Relaxed structures from a DFT study of interstitial H in amorphous In-Ga-Zn oxide (In:Ga:Zn = 1:1:4)

They can include metastable forms and reference structures, such as a clean host or a free molecule. Learned potentials proposed many of the starting structures, and made any amorphous part.

A periodic cell (Ga12HIn12O84Zn48, charge +1), relaxed in r2SCAN:
157
Lattice="12.4251 0 0 0 12.4251 0 0 0 12.4251" pbc="T T T"
Zn 5.754 1.603 0.322
Zn 3.981 4.434 0.26
Zn 5.953 9.401 0.273
O 4.062 0.599 0.403
Zn 10.719 3.3 0.559
O 2.213 3.506 0.566
O 9.689 10.179 0.566
O 2.263 10.836 0.611
Ga 10.602 8.598 0.774
Ga 1.11 12.334 0.849
O 5.577 3.519 0.876
Zn 7.517 3.977 0.899
O 4.318 8.481 0.994
O 11.226 5.137 1.056
O 3.033 5.995 1.14
Zn 7.567 6.97 1.213
In 0.959 5.365 1.255
O 12.341 8.71 1.302
O 11.735 12.045 1.271
O 9.009 0.38 1.523
O 9.548 7.289 1.515
Zn 8.403 10.866 1.798
O 6.76 9.976 1.917
Zn 3.386 9.954 2.08
O 1.508 0.969 2.232
O 10.865 2.496 2.249
Ga 2.192 2.676 2.203
Ga 10.654 0.704 2.34
O 6.223 1.276 2.336
Zn 4.424 0.554 2.394
O 8.165 4.514 2.633
In 4.134 7.041 2.58
Zn 10.778 6.092 2.711
O 6.328 6.842 2.715
Zn 5.556 3.124 2.854
O 0.373 6.452 3.045
O 3.738 2.354 3.094
O 1.106 3.845 3.114
Zn 7.783 0.617 3.206
O 2.693 8.589 3.239
Zn 6.666 8.705 3.307
O 3.721 11.472 3.284
Zn 9.458 3.401 3.405
In 0.558 8.54 3.397
O 8.942 11.343 3.631
Zn 1.884 12.249 3.81
O 0.705 10.698 3.881
Zn 7.238 5.474 4.038
O 11.151 0.568 4.108
O 10.973 8.966 4.052
Zn 0.007 2.501 4.17
Zn 1.539 5.363 4.439
O 3.424 6.236 4.362
O 9.853 6.175 4.376
O 8.267 1.991 4.461
O 5.827 4.095 4.487
O 5.311 8.918 4.705
In 11.136 10.986 4.677
O 10.814 3.363 4.827
O 8.076 8.674 4.831
Zn 4.877 10.933 4.791
O 1.488 1.328 5.004
Zn 3.191 2.353 5.023
Ga 9.816 7.891 5
Ga 8.191 10.555 5.089
In 3.319 8.272 5.331
Zn 9.948 1.616 5.351
Zn 6.614 2.443 5.445
O 6.651 11.513 5.393
O 4.87 1.625 5.716
Zn 10.914 5.103 5.66
O 1.226 8.482 5.682
O 2.642 4.11 5.81
Zn 1.421 10.433 5.754
In 4.556 5.098 5.896
O 3.325 10.481 5.949
O 7.03 6.008 5.98
O 0.293 5.793 6.058
O 9.633 10.677 6.244
In 6.444 7.978 6.326
O 0.019 11.464 6.575
O 4.51 7.116 6.677
O 10.374 7.841 6.778
Zn 12.414 7.611 6.855
In 0.852 0.968 7.066
O 10.304 1.167 7.12
O 0.237 2.893 7.13
O 7.339 2.948 7.232
Zn 7.924 4.855 7.267
O 9.851 4.909 7.346
Zn 6.848 11.525 7.292
Zn 4.355 2.023 7.46
In 1.373 4.603 7.474
O 7.169 9.497 7.547
Zn 10.764 11.796 7.618
Zn 3.705 11.268 7.687
O 2.819 0.642 7.782
O 4.543 4.13 7.848
Zn 9.165 9.147 7.752
Zn 10.99 3.335 7.938
Zn 8.668 1.782 7.989
H 0.681 10.575 8.089
Zn 3.95 7.32 8.521
O 3.864 9.336 8.47
O 5.419 11.561 8.588
O 7.953 0.079 8.657
O 2.472 6.049 8.745
In 10.411 6.427 8.704
Zn 6.128 3.434 8.787
O 12.175 4.884 8.876
O 12.162 7.683 8.883
O 0.865 10.294 9.008
O 10.207 10.46 8.962
O 12.289 0.498 9.05
O 8.802 7.697 9.171
O 5.063 1.891 9.316
O 9.778 2.66 9.354
O 7.359 4.75 9.426
O 5.652 7.567 9.428
In 5.844 9.64 9.441
Zn 3.175 1.281 9.646
Zn 3.566 4.577 9.594
Zn 6.22 0.436 9.807
Zn 11.558 9.272 9.844
Zn 2.613 9.674 9.787
Ga 8.908 11.474 9.84
O 2.436 3.031 9.926
Zn 1.177 6.881 9.986
Zn 11.14 1.58 10.181
Ga 0.816 11.874 10.215
O 2.748 11.759 10.282
O 7.784 10.17 10.431
Zn 8.815 3.933 10.474
O 10.23 5.37 10.609
Ga 11.976 4.698 10.683
In 6.494 6.216 10.705
Ga 8.623 8.546 10.809
O 9.934 0.068 11.071
O 4.437 5.599 11.136
O 2.135 8.323 11.081
O 4.944 10.312 11.327
O 12.248 10.578 11.308
O 11.881 2.994 11.39
O 10.392 8.235 11.353
O 6.89 0.752 11.515
Zn 1.419 2.588 11.477
O 0.793 5.731 11.536
O 0.914 0.7 11.65
O 7.196 8.028 11.926
Ga 3.714 11.528 11.88
Zn 3.493 7.246 12.034
Zn 8.579 1.153 12.224
O 8.906 3.045 12.244
O 7.812 5.564 12.24
Ga 10.842 11.37 12.249
Zn 9.818 6.05 12.348
Zn 1.086 9.311 12.376

A periodic cell (Ga12HIn12O84Zn48, charge +1), relaxed in HSE06:
157
Lattice="12.4251 0 0 0 12.4251 0 0 0 12.4251" pbc="T T T"
Zn 5.748 1.592 0.331
Zn 3.982 4.434 0.263
Zn 5.951 9.385 0.269
O 4.063 0.581 0.399
Zn 10.723 3.296 0.572
O 2.202 3.519 0.583
O 9.709 10.187 0.572
O 2.26 10.838 0.615
Ga 10.607 8.603 0.752
Ga 1.111 12.338 0.844
O 5.574 3.516 0.88
Zn 7.515 3.979 0.901
O 4.311 8.482 1.003
O 11.24 5.131 1.055
O 3.036 5.997 1.146
In 0.967 5.369 1.245
Zn 7.572 6.977 1.204
O 12.337 8.717 1.301
O 11.735 12.066 1.258
O 9.005 0.382 1.519
O 9.559 7.294 1.494
Zn 8.411 10.86 1.793
O 6.776 9.955 1.901
Zn 3.379 9.96 2.093
O 1.516 0.969 2.225
Ga 2.178 2.681 2.209
Ga 10.642 0.695 2.339
O 6.207 1.275 2.342
O 10.854 2.485 2.262
Zn 4.404 0.561 2.391
O 8.147 4.501 2.646
In 4.123 7.048 2.577
Zn 10.807 6.122 2.697
O 6.313 6.85 2.698
Zn 5.542 3.12 2.858
O 0.395 6.468 3.021
O 3.722 2.36 3.09
O 1.1 3.848 3.121
Zn 7.776 0.624 3.202
O 2.69 8.589 3.243
Zn 6.661 8.705 3.305
O 3.721 11.477 3.294
Zn 9.441 3.387 3.417
In 0.561 8.55 3.39
O 8.919 11.354 3.622
Zn 1.874 12.259 3.811
O 0.709 10.697 3.897
Zn 7.202 5.48 4.026
O 11.137 0.545 4.102
O 10.989 8.977 4.055
Zn 12.418 2.508 4.162
Zn 1.54 5.374 4.433
O 3.428 6.245 4.357
O 9.886 6.198 4.361
O 8.258 1.986 4.467
O 5.802 4.107 4.495
O 5.308 8.908 4.702
In 11.15 10.984 4.684
O 10.806 3.359 4.841
O 8.085 8.683 4.819
Zn 4.873 10.924 4.8
O 1.475 1.334 5.012
Zn 3.179 2.364 5.017
Ga 9.822 7.905 4.992
Ga 8.196 10.56 5.078
Zn 9.947 1.605 5.345
In 3.323 8.268 5.325
O 6.65 11.486 5.414
Zn 6.61 2.464 5.458
O 4.86 1.65 5.716
Zn 10.901 5.112 5.655
O 1.239 8.466 5.676
O 2.637 4.123 5.819
Zn 1.422 10.411 5.763
In 4.535 5.099 5.897
O 7.056 6.027 5.972
O 3.328 10.463 5.962
O 0.29 5.789 6.053
O 9.642 10.682 6.221
In 6.447 7.976 6.302
O 0.036 11.471 6.584
O 4.519 7.114 6.662
Zn 12.409 7.609 6.845
O 10.377 7.847 6.765
In 0.861 0.97 7.075
O 10.297 1.168 7.117
O 0.261 2.888 7.18
O 7.358 2.962 7.234
Zn 7.936 4.871 7.268
Zn 6.86 11.485 7.312
O 9.864 4.927 7.357
Zn 4.347 2.026 7.46
In 1.359 4.617 7.464
O 7.168 9.462 7.546
Zn 10.765 11.797 7.604
Zn 9.165 9.133 7.748
Zn 3.711 11.258 7.697
O 2.818 0.638 7.787
O 4.547 4.138 7.843
Zn 10.995 3.344 7.94
Zn 8.673 1.778 8
H 0.67 10.604 8.095
Zn 3.961 7.315 8.507
O 3.858 9.324 8.488
O 5.426 11.534 8.599
O 7.958 0.072 8.66
O 2.473 6.039 8.732
In 10.428 6.428 8.716
Zn 6.132 3.438 8.767
O 12.185 4.898 8.889
O 12.161 7.685 8.878
O 10.198 10.463 8.948
O 0.858 10.305 9.004
O 12.298 0.501 9.056
O 8.821 7.684 9.166
O 5.077 1.883 9.297
O 9.787 2.665 9.354
O 7.351 4.748 9.445
O 5.644 7.564 9.456
In 5.83 9.625 9.451
Zn 3.191 1.274 9.648
Zn 3.56 4.573 9.591
Zn 6.229 0.434 9.799
Zn 11.551 9.281 9.832
Zn 2.595 9.668 9.789
Ga 8.907 11.464 9.84
O 2.468 3.017 9.963
Zn 1.175 6.867 9.978
Zn 11.142 1.578 10.183
Ga 0.819 11.877 10.217
O 2.745 11.748 10.289
O 7.783 10.157 10.414
Zn 8.823 3.937 10.475
O 10.236 5.376 10.614
Ga 11.973 4.695 10.692
In 6.487 6.205 10.71
Ga 8.62 8.536 10.792
O 9.932 0.058 11.067
O 4.441 5.595 11.14
O 2.127 8.314 11.082
O 10.389 8.261 11.339
O 4.941 10.306 11.331
O 12.251 10.587 11.306
O 11.883 2.995 11.394
O 6.889 0.767 11.51
Zn 1.419 2.594 11.489
O 0.791 5.725 11.539
O 0.928 0.7 11.649
O 7.2 8.016 11.908
Ga 3.708 11.515 11.88
Zn 3.49 7.246 12.038
Zn 8.58 1.154 12.216
O 8.911 3.047 12.249
O 7.805 5.565 12.242
Ga 10.848 11.374 12.246
Zn 9.811 6.027 12.361
Zn 1.082 9.318 12.374

A periodic cell (Ga12In12O84Zn48), relaxed in r2SCAN:
156
Lattice="12.4251 0 0 0 12.4251 0 0 0 12.4251" pbc="T T T"
Zn 5.766 1.591 0.348
Zn 3.986 4.423 0.277
Zn 5.954 9.391 0.315
O 4.088 0.57 0.442
Zn 10.696 3.351 0.544
O 9.709 10.18 0.519
O 2.232 3.477 0.555
O 2.274 10.82 0.57
Ga 1.138 12.331 0.799
O 5.595 3.52 0.88
Zn 7.534 3.991 0.903
Ga 10.567 8.59 0.902
O 4.315 8.476 1.019
O 11.196 5.181 1.07
O 3.034 5.973 1.173
O 11.752 12.043 1.199
In 0.946 5.355 1.28
Zn 7.604 6.984 1.255
O 12.333 8.754 1.332
O 9.01 0.385 1.514
O 9.502 7.354 1.738
Zn 8.43 10.867 1.771
O 6.788 9.975 1.935
Zn 3.357 9.963 2.082
O 1.513 0.94 2.216
O 10.881 2.51 2.214
Ga 2.198 2.649 2.193
Ga 10.679 0.714 2.268
Zn 4.431 0.536 2.426
O 6.227 1.274 2.356
O 8.166 4.513 2.647
In 4.133 7.043 2.606
O 6.323 6.852 2.741
Zn 10.756 6.104 2.752
Zn 5.567 3.125 2.859
O 3.747 2.355 3.087
O 1.118 3.848 3.086
O 0.366 6.462 3.065
Zn 7.8 0.612 3.202
O 2.7 8.59 3.255
Zn 6.66 8.718 3.335
O 3.711 11.462 3.314
Zn 9.476 3.403 3.389
In 0.564 8.561 3.426
O 8.927 11.336 3.622
Zn 1.853 12.212 3.837
O 0.714 10.669 3.935
O 11.144 0.58 4.04
Zn 0.015 2.487 4.14
Zn 7.253 5.491 4.052
O 10.963 8.966 4.061
O 8.278 1.999 4.447
Zn 1.545 5.361 4.442
O 3.413 6.246 4.383
O 9.843 6.158 4.436
O 5.833 4.114 4.484
O 5.304 8.94 4.737
In 11.134 11.005 4.655
O 10.836 3.366 4.804
O 8.068 8.674 4.856
Zn 4.831 10.948 4.861
O 1.5 1.349 4.977
Zn 3.207 2.35 5.015
Ga 9.81 7.893 5.013
Ga 8.181 10.562 5.092
Zn 9.968 1.611 5.316
Zn 6.638 2.464 5.436
In 3.308 8.309 5.354
O 6.636 11.512 5.406
O 4.897 1.644 5.7
Zn 10.928 5.083 5.685
O 1.221 8.486 5.714
O 2.655 4.103 5.811
In 4.561 5.11 5.896
O 7.032 6.017 6
Zn 1.336 10.418 6.007
O 3.278 10.488 6.028
O 0.311 5.772 6.062
O 9.618 10.695 6.237
In 6.44 7.988 6.354
O 12.344 11.608 6.43
O 4.506 7.124 6.678
Zn 12.417 7.573 6.847
O 10.386 7.848 6.792
In 0.877 0.983 7.054
O 10.275 1.228 7.104
O 0.245 2.907 7.141
O 7.355 2.976 7.225
Zn 7.953 4.879 7.276
Zn 6.831 11.516 7.303
Zn 4.379 2.026 7.447
O 9.878 4.914 7.382
In 1.402 4.595 7.488
O 7.182 9.499 7.571
Zn 10.782 11.858 7.591
O 2.842 0.699 7.767
O 4.553 4.15 7.849
Zn 9.177 9.159 7.76
Zn 3.633 11.255 7.814
Zn 10.988 3.307 7.942
Zn 8.65 1.788 8.003
Zn 4.002 7.295 8.541
O 3.924 9.301 8.535
O 5.422 11.549 8.61
O 7.958 0.073 8.66
In 10.439 6.445 8.745
Zn 6.145 3.463 8.78
O 2.496 6.056 8.757
O 12.221 4.918 8.888
O 12.206 7.7 8.876
O 1.099 10.417 8.862
O 10.243 10.493 8.913
O 12.309 0.518 9.02
O 8.859 7.734 9.207
O 5.109 1.912 9.299
O 9.793 2.63 9.371
O 7.379 4.757 9.446
O 5.734 7.534 9.395
Zn 11.869 9.514 9.419
In 5.872 9.627 9.479
Zn 3.597 4.599 9.609
Zn 3.221 1.342 9.653
Zn 2.532 9.521 9.734
Zn 6.22 0.425 9.815
Ga 8.935 11.468 9.822
O 2.447 3.073 9.925
Zn 1.174 6.838 10.008
Ga 0.945 11.863 10.087
Zn 11.175 1.552 10.191
O 2.889 11.889 10.252
O 7.838 10.159 10.445
Zn 8.827 3.913 10.474
O 10.245 5.312 10.591
Ga 11.989 4.664 10.683
In 6.524 6.22 10.741
Ga 8.658 8.535 10.87
O 9.953 0.056 11.057
O 2.132 8.258 11.124
O 4.462 5.605 11.163
O 12.275 10.537 11.2
O 11.895 2.971 11.408
O 4.994 10.308 11.355
O 6.891 0.758 11.518
Zn 1.435 2.562 11.467
O 0.935 0.666 11.585
O 0.794 5.693 11.562
O 10.28 7.982 11.576
O 7.177 8.027 11.946
Ga 3.748 11.529 11.857
Zn 3.5 7.23 12.076
Zn 8.598 1.134 12.201
O 8.895 3.032 12.245
Ga 10.902 11.318 12.169
O 7.862 5.588 12.271
Zn 9.853 6.126 12.32
Zn 1.034 9.304 12.339

A periodic cell (Ga12HIn12O84Zn48, net moment 1 μB), relaxed in r2SCAN:
157
Lattice="12.4251 0 0 0 12.4251 0 0 0 12.4251" pbc="T T T"
Zn 3.84 4.341 0.143
Zn 5.983 9.404 0.317
O 4.048 0.514 0.435
Zn 5.689 1.586 0.36
Zn 10.687 3.365 0.48
O 9.787 10.193 0.489
O 2.282 10.788 0.625
O 5.507 3.531 0.844
O 1.978 3.559 0.836
Zn 7.466 3.986 0.845
Ga 10.563 8.561 0.843
Ga 1.219 12.351 0.852
O 11.189 5.202 1.01
O 3.003 5.998 1.124
O 4.333 8.527 1.06
O 11.789 12.183 1.114
In 0.913 5.479 1.173
Zn 7.565 6.977 1.233
O 12.33 8.641 1.269
O 9.037 0.368 1.49
O 9.478 7.344 1.68
Zn 8.499 10.843 1.752
O 6.871 9.935 1.912
Zn 3.372 9.981 2.141
O 10.743 2.558 2.155
Ga 10.713 0.767 2.276
O 1.589 0.893 2.307
O 6.146 1.279 2.343
Zn 4.301 0.585 2.448
Ga 2.035 2.671 2.45
O 8.072 4.491 2.616
In 4.088 7.015 2.598
Zn 10.733 6.096 2.702
O 6.279 6.857 2.735
Zn 5.493 3.162 2.819
O 0.359 6.451 3.026
Zn 7.758 0.603 3.094
O 3.699 2.398 3.159
O 2.669 8.572 3.258
Zn 6.593 8.732 3.327
Zn 9.409 3.39 3.355
In 0.532 8.579 3.387
O 3.718 11.458 3.377
O 1.018 3.742 3.503
O 0.611 10.678 3.63
O 8.939 11.348 3.595
Zn 7.177 5.472 4.024
O 10.931 8.94 4.028
Zn 1.831 12.093 3.962
O 11.147 0.59 4.053
O 8.227 1.959 4.372
Zn 1.537 5.407 4.418
O 3.376 6.228 4.389
O 9.812 6.158 4.379
O 5.779 4.072 4.508
In 11.19 10.985 4.595
Zn 0.062 2.563 4.725
O 5.269 9.03 4.731
O 10.685 3.351 4.849
O 8.032 8.666 4.848
Ga 9.774 7.887 4.977
Ga 8.186 10.556 5.032
Zn 4.809 11.036 4.951
O 1.642 1.223 5.12
Zn 3.296 2.328 5.129
Zn 9.879 1.545 5.265
In 3.251 8.417 5.331
Zn 6.613 2.43 5.374
O 6.664 11.501 5.439
O 4.95 1.417 5.635
Zn 10.862 5.101 5.642
O 1.16 8.529 5.755
O 2.792 4.054 5.932
In 4.598 5.194 5.939
O 0.296 5.724 6.034
O 6.95 6.035 5.971
O 3.19 10.547 6.132
O 9.615 10.64 6.198
In 6.401 8.035 6.337
O 12.331 11.578 6.398
O 4.452 7.25 6.612
Zn 1.252 10.236 6.691
O 0.15 2.824 6.806
Zn 12.376 7.509 6.826
O 10.357 7.804 6.756
In 0.918 0.904 7.101
O 10.2 1.192 7.072
O 7.323 2.973 7.148
Zn 7.89 4.903 7.262
O 9.823 4.911 7.341
Zn 6.957 11.466 7.319
Zn 4.765 0.989 7.399
In 1.396 4.545 7.44
Zn 10.706 11.816 7.478
O 7.179 9.502 7.601
Zn 9.179 9.135 7.73
Zn 10.941 3.264 7.806
O 2.828 0.623 8.002
Zn 8.595 1.804 7.987
O 4.711 4.75 8.049
Zn 3.538 11.105 8.008
H 2.063 3.024 8.512
Zn 4.068 7.205 8.498
O 5.398 11.644 8.506
Zn 6.048 3.516 8.609
O 3.939 9.244 8.607
O 7.942 0.084 8.691
O 2.406 6.12 8.733
In 10.375 6.404 8.718
O 1.051 10.292 8.712
O 12.182 4.699 8.789
O 12.136 7.636 8.868
O 10.243 10.498 8.878
O 12.405 0.539 9.035
O 5.137 1.894 9.086
O 8.84 7.731 9.176
Zn 3.2 2.029 9.32
O 9.807 2.611 9.312
O 5.821 7.528 9.286
O 7.395 4.72 9.396
Zn 11.815 9.461 9.433
In 5.89 9.611 9.484
Zn 3.608 4.851 9.68
Zn 2.504 9.453 9.797
Ga 8.961 11.475 9.816
Zn 6.194 0.434 9.863
Zn 1.141 6.877 10.012
Zn 11.173 1.541 10.143
Ga 1.006 11.842 10.082
O 2.817 11.413 10.252
Zn 8.808 3.872 10.417
O 7.854 10.173 10.427
O 10.255 5.271 10.547
Ga 11.984 4.59 10.6
O 3.048 3.28 10.746
In 6.546 6.211 10.671
Ga 8.641 8.531 10.839
O 9.97 0.074 11.032
O 12.307 10.561 11.137
O 4.512 5.771 11.229
O 2.087 8.223 11.177
O 5.108 10.375 11.346
O 11.941 2.912 11.377
O 6.869 0.826 11.525
O 0.785 5.63 11.456
O 10.273 7.975 11.513
O 1.17 0.646 11.588
Zn 1.477 2.55 11.676
Ga 3.731 11.474 11.847
O 7.166 8.027 11.904
Zn 3.557 7.297 12.1
Ga 10.949 11.36 12.146
Zn 8.591 1.144 12.209
O 8.872 3.044 12.195
O 7.851 5.591 12.242
Zn 9.823 6.111 12.263
Zn 1.049 9.348 12.372

A periodic cell (Ga12HIn12O84Zn48, net moment 1 μB), relaxed in HSE06:
157
Lattice="12.4251 0 0 0 12.4251 0 0 0 12.4251" pbc="T T T"
Zn 5.773 1.573 0.347
Zn 3.964 4.425 0.342
Zn 5.914 9.37 0.293
O 4.057 0.595 0.351
O 9.709 10.166 0.435
Zn 10.662 3.357 0.551
O 2.268 10.779 0.596
O 2.142 3.521 0.702
Zn 7.524 4.015 0.842
Ga 10.555 8.576 0.808
O 5.589 3.523 0.867
Ga 1.113 12.255 0.905
O 11.203 5.202 1.005
O 4.29 8.469 1.036
In 0.929 5.419 1.204
O 3.014 5.999 1.162
Zn 7.617 6.967 1.241
O 12.316 8.688 1.234
O 11.714 12.061 1.199
O 8.995 0.358 1.471
O 9.508 7.37 1.684
Zn 8.421 10.849 1.701
O 6.778 9.962 1.883
Zn 3.362 9.947 2.117
O 1.621 0.887 2.243
O 10.729 2.486 2.186
Ga 10.635 0.699 2.311
O 6.155 1.259 2.335
Ga 2.085 2.655 2.349
Zn 4.303 0.591 2.362
O 8.101 4.503 2.619
In 4.113 7.041 2.614
Zn 10.749 6.135 2.698
O 6.301 6.862 2.722
Zn 5.571 3.125 2.85
O 0.368 6.489 2.992
Zn 7.739 0.584 3.147
O 3.728 2.408 3.091
O 1.038 3.808 3.283
In 0.543 8.6 3.33
O 2.67 8.572 3.276
Zn 6.627 8.736 3.3
O 3.754 11.456 3.293
Zn 9.393 3.357 3.366
O 8.861 11.338 3.545
O 0.637 10.678 3.592
Zn 1.885 12.066 3.941
Zn 7.214 5.496 4.029
O 11.095 0.52 4.07
O 10.997 8.94 4.104
O 8.218 1.948 4.427
Zn 1.54 5.428 4.357
O 9.833 6.189 4.387
O 3.383 6.253 4.385
O 5.819 4.106 4.508
Zn 0.098 2.635 4.615
In 11.269 10.966 4.648
O 5.267 8.958 4.714
O 10.704 3.365 4.817
O 8.051 8.697 4.827
Zn 4.844 10.969 4.845
O 1.613 1.229 5.022
Zn 3.278 2.279 5.018
Ga 9.775 7.906 4.991
Ga 8.198 10.586 5.032
Zn 9.921 1.565 5.275
In 3.264 8.38 5.35
O 6.648 11.495 5.419
Zn 6.634 2.454 5.459
Zn 10.844 5.089 5.641
O 4.927 1.609 5.796
O 2.735 4.054 5.827
In 4.559 5.133 5.882
O 1.225 8.545 5.864
O 0.268 5.766 6
O 7.071 6.042 5.995
O 3.206 10.574 6.003
O 9.632 10.685 6.181
In 6.426 8.004 6.288
O 12.39 11.553 6.436
O 4.502 7.145 6.635
O 0.234 2.861 6.707
Zn 12.341 7.541 6.8
O 10.315 7.843 6.792
Zn 1.349 10.243 6.793
In 0.917 0.937 7.035
O 10.294 1.221 7.082
O 7.378 2.99 7.244
In 1.395 4.598 7.316
Zn 7.998 4.878 7.254
Zn 6.86 11.513 7.305
O 9.964 4.918 7.428
Zn 4.346 2.127 7.493
Zn 10.74 11.822 7.493
O 7.13 9.485 7.562
Zn 9.116 9.201 7.725
Zn 3.769 11.345 7.695
O 2.853 0.753 7.836
Zn 11.075 3.202 7.844
O 4.562 4.178 7.889
Zn 8.681 1.79 8
O 3.912 9.356 8.45
Zn 3.957 7.352 8.477
O 7.981 0.08 8.649
O 5.45 11.584 8.626
O 2.46 6.045 8.694
In 10.267 6.535 8.721
Zn 6.173 3.481 8.784
O 1.05 10.321 8.817
O 12.134 7.562 8.871
O 10.239 10.485 8.884
O 12.42 0.59 9.024
O 0.214 4.126 8.975
O 8.722 7.774 9.201
O 9.85 2.629 9.329
O 5.075 1.959 9.379
O 7.41 4.796 9.426
O 5.6 7.563 9.498
Zn 11.81 9.415 9.451
In 5.85 9.633 9.453
H 1.606 3.225 9.577
Zn 3.626 4.695 9.586
Zn 3.279 1.215 9.713
Zn 6.257 0.48 9.805
Zn 2.644 9.644 9.775
Ga 8.946 11.47 9.815
Zn 1.215 6.872 9.991
O 2.424 3.007 10.092
Ga 0.898 11.828 10.096
Zn 11.197 1.564 10.196
O 2.818 11.762 10.268
Zn 8.879 3.921 10.405
O 10.373 5.301 10.45
O 7.811 10.191 10.428
Ga 12.061 4.582 10.638
In 6.51 6.224 10.726
Ga 8.594 8.568 10.876
O 9.98 0.063 11.02
O 2.161 8.284 11.068
O 4.454 5.559 11.177
O 12.259 10.527 11.156
O 4.93 10.273 11.328
O 6.913 0.758 11.517
O 11.902 2.936 11.479
O 0.815 5.683 11.488
O 10.244 7.973 11.484
O 0.962 0.574 11.654
Zn 1.378 2.438 11.759
O 7.148 8.019 11.941
Ga 3.712 11.49 11.893
Zn 3.524 7.244 12.057
Zn 8.619 1.159 12.188
O 8.883 3.062 12.174
O 7.91 5.61 12.208
Zn 9.884 6.107 12.211
Ga 10.903 11.343 12.16
Zn 1.054 9.297 12.305

A periodic cell (Ga12HIn12O84Zn48, charge -1), relaxed in r2SCAN:
157
Lattice="12.4251 0 0 0 12.4251 0 0 0 12.4251" pbc="T T T"
Zn 3.851 4.329 0.116
Zn 5.986 9.392 0.319
O 4.045 0.505 0.433
Zn 5.676 1.593 0.358
Zn 10.7 3.363 0.47
O 9.794 10.2 0.495
O 2.276 10.791 0.634
Zn 7.468 3.991 0.835
Ga 10.561 8.564 0.85
Ga 1.224 12.366 0.841
O 5.518 3.537 0.851
O 1.905 3.554 0.869
O 11.181 5.203 1.01
O 3.014 5.979 1.103
O 4.328 8.53 1.054
O 11.79 12.202 1.102
In 0.912 5.469 1.178
Zn 7.564 6.973 1.225
O 12.327 8.65 1.274
O 9.028 0.361 1.489
O 9.474 7.348 1.682
Zn 8.499 10.837 1.758
O 6.887 9.901 1.911
O 10.729 2.557 2.145
Zn 3.37 9.983 2.141
Ga 10.702 0.769 2.273
O 1.604 0.877 2.312
O 6.133 1.27 2.339
Zn 4.279 0.593 2.447
Ga 2.005 2.669 2.471
O 8.066 4.507 2.607
In 4.085 7.008 2.581
Zn 10.739 6.094 2.704
O 6.275 6.855 2.723
Zn 5.489 3.161 2.818
O 0.363 6.447 3.025
Zn 7.741 0.592 3.098
O 3.69 2.408 3.148
O 2.67 8.57 3.249
Zn 6.602 8.718 3.345
Zn 9.395 3.401 3.352
In 0.533 8.57 3.392
O 3.73 11.452 3.376
O 0.997 3.734 3.528
O 0.615 10.671 3.634
O 8.927 11.343 3.598
O 11.139 0.589 4.048
Zn 7.166 5.47 4.021
O 10.93 8.945 4.02
Zn 1.84 12.081 3.973
O 8.206 1.951 4.367
O 3.388 6.239 4.378
O 9.823 6.163 4.379
O 5.777 4.067 4.509
Zn 1.559 5.376 4.451
In 11.197 10.988 4.601
Zn 0.035 2.559 4.738
O 5.284 9.027 4.744
O 10.648 3.359 4.842
O 8.04 8.663 4.86
Ga 9.784 7.889 4.981
Ga 8.19 10.553 5.047
Zn 4.813 11.03 4.954
O 1.662 1.205 5.127
Zn 3.29 2.339 5.122
Zn 9.865 1.554 5.258
In 3.257 8.408 5.322
Zn 6.599 2.416 5.376
O 6.669 11.507 5.437
O 4.936 1.408 5.641
Zn 10.878 5.095 5.636
O 1.161 8.524 5.75
O 2.793 4.068 5.904
In 4.588 5.193 5.939
O 6.949 6.038 5.965
O 0.305 5.706 6.053
O 3.198 10.521 6.12
O 9.632 10.641 6.196
In 6.401 8.031 6.371
O 12.343 11.584 6.396
O 4.448 7.248 6.612
Zn 1.259 10.236 6.683
O 0.132 2.806 6.799
Zn 12.402 7.487 6.836
O 10.375 7.808 6.755
In 0.941 0.916 7.11
O 10.17 1.181 7.063
O 7.315 2.975 7.142
Zn 7.887 4.899 7.25
O 9.814 4.911 7.327
Zn 6.942 11.487 7.319
Zn 4.69 1 7.406
In 1.411 4.487 7.46
Zn 10.729 11.828 7.486
O 7.202 9.523 7.589
Zn 9.195 9.139 7.724
Zn 10.933 3.258 7.783
O 2.808 0.581 8.042
Zn 8.585 1.81 7.985
Zn 3.538 11.088 8.004
O 4.719 4.777 8.057
Zn 4.086 7.181 8.506
O 5.399 11.628 8.52
H 2.113 3.124 8.596
Zn 6.04 3.521 8.6
O 3.943 9.226 8.623
O 7.933 0.092 8.698
In 10.393 6.391 8.706
O 1.05 10.286 8.705
O 12.156 4.726 8.777
O 2.418 6.123 8.75
O 12.143 7.641 8.872
O 10.247 10.504 8.878
O 12.379 0.515 9.03
O 5.134 1.898 9.073
O 5.883 7.533 9.211
O 8.867 7.734 9.169
O 9.809 2.613 9.304
Zn 3.201 2.07 9.362
O 7.4 4.715 9.387
Zn 11.817 9.463 9.431
In 5.894 9.614 9.479
Zn 3.594 4.83 9.695
Zn 2.494 9.435 9.792
Ga 8.961 11.48 9.809
Zn 6.182 0.443 9.858
Zn 1.146 6.871 10.013
Zn 11.175 1.545 10.136
Ga 1.014 11.845 10.073
O 2.804 11.375 10.28
Zn 8.811 3.873 10.412
O 7.863 10.174 10.425
Ga 11.979 4.59 10.587
O 10.249 5.274 10.55
In 6.558 6.223 10.64
Ga 8.651 8.532 10.828
O 3.142 3.308 10.871
O 9.965 0.079 11.032
O 12.307 10.568 11.136
O 4.537 5.821 11.204
O 2.075 8.222 11.189
O 11.95 2.913 11.362
O 5.121 10.373 11.352
O 6.86 0.839 11.521
O 0.775 5.628 11.457
O 10.276 7.98 11.519
O 1.18 0.661 11.576
Zn 1.504 2.573 11.669
O 7.168 8.027 11.883
Ga 3.733 11.459 11.854
Zn 3.558 7.297 12.089
Ga 10.949 11.367 12.142
Zn 8.583 1.146 12.211
O 8.877 3.044 12.19
O 7.852 5.596 12.23
Zn 9.823 6.112 12.263
Zn 1.044 9.356 12.375
